Relaxed structures from a DFT study of the etch step (*Ge)(*GeH)(*Si)SiF + HF(g) → (*Ge)(*GeH)SiF2 + *SiH (HF breaking the Si-Si back bond) on Si0.5Ge0.5(100)-(2×1), with one H on each dimer atom

They can include metastable forms, forms that only their symmetry keeps from distorting, and reference structures, such as a clean host or a free molecule. Many lattices were held, and may come from another functional. Learned potentials proposed many of the starting structures, and made any amorphous part.

A slab (2 F, 28 Ge, 24 H and 28 Si atoms), relaxed in r2SCAN+rVV10 with the first 32 atoms held:
82
Lattice="11.0667 0 0 0 11.0667 0 0 0 25" pbc="T T F"
H 3.598 0.842 6.015
H 9.121 0.841 6.005
H 4.704 1.916 6.021
H 10.257 1.954 6.036
H 0.807 3.582 6.037
H 6.372 3.599 6.016
H 1.93 4.685 6.029
H 7.483 4.721 6.046
H 9.133 6.326 6.044
H 3.584 6.371 6
H 4.724 7.489 6.036
H 10.237 7.505 6.044
H 0.831 9.102 6.049
H 6.342 9.119 6.042
H 1.928 10.234 6.016
H 7.467 10.225 6.018
Ge 2.767 0 6.959
Ge 8.3 0 6.959
Si 0 2.767 6.959
Ge 5.533 2.767 6.959
Ge 2.767 5.533 6.959
Si 8.3 5.533 6.959
Si 0 8.3 6.959
Si 5.533 8.3 6.959
Si 1.383 1.383 8.343
Ge 6.917 1.383 8.343
Si 4.15 4.15 8.343
Ge 9.683 4.15 8.343
Si 1.383 6.917 8.343
Si 6.917 6.917 8.343
Ge 4.15 9.683 8.343
Ge 9.683 9.683 8.343
Si 2.723 2.809 9.673
Si 0.051 5.513 9.706
Ge 5.535 5.532 9.728
Ge 2.756 8.278 9.746
Si 8.257 8.299 9.689
Si 5.548 11.049 9.72
Ge 11.065 0.045 9.763
Ge 8.333 2.741 9.795
Ge 4.116 1.391 10.994
Ge 9.661 6.895 10.997
Si 1.366 4.125 11.135
Si 6.938 4.167 11.074
Si 1.396 9.701 11.061
Si 9.717 1.396 11.238
Ge 4.166 6.919 11.231
Ge 6.903 9.662 11.172
Ge 5.539 2.78 12.383
Si 8.271 5.545 12.383
Ge 11.054 8.321 12.371
Si 2.764 11.057 12.36
Si 0.04 2.762 12.582
Ge 2.727 5.49 12.62
Ge 8.345 11.045 12.641
Si 5.542 8.304 12.656
Si 1.451 1.282 13.824
Si 4.072 9.769 13.834
Ge 6.845 1.432 13.942
Ge 9.641 4.233 13.863
Si 6.991 6.853 13.88
Ge 1.291 6.985 13.94
Si 9.783 9.599 13.927
Ge 4.22 4.085 13.973
Si 4.982 0.464 15.085
Si 6.079 5.068 15.126
Ge 2.264 8.88 15.14
Si 0.503 10.594 15.08
Ge 3.243 2.18 15.159
Ge 7.794 3.31 15.178
Si 10.535 6.044 15.153
Ge 8.812 7.779 15.159
H 5.326 0.031 16.488
H 10.883 5.638 16.545
F 5.615 8.432 16.475
H 5.481 9.353 16.55
H 0.16 11.014 16.47
H 2.827 2.497 16.612
H 8.192 2.97 16.633
F 5.715 5.468 16.642
H 8.409 8.154 16.597
H 2.669 8.549 16.592
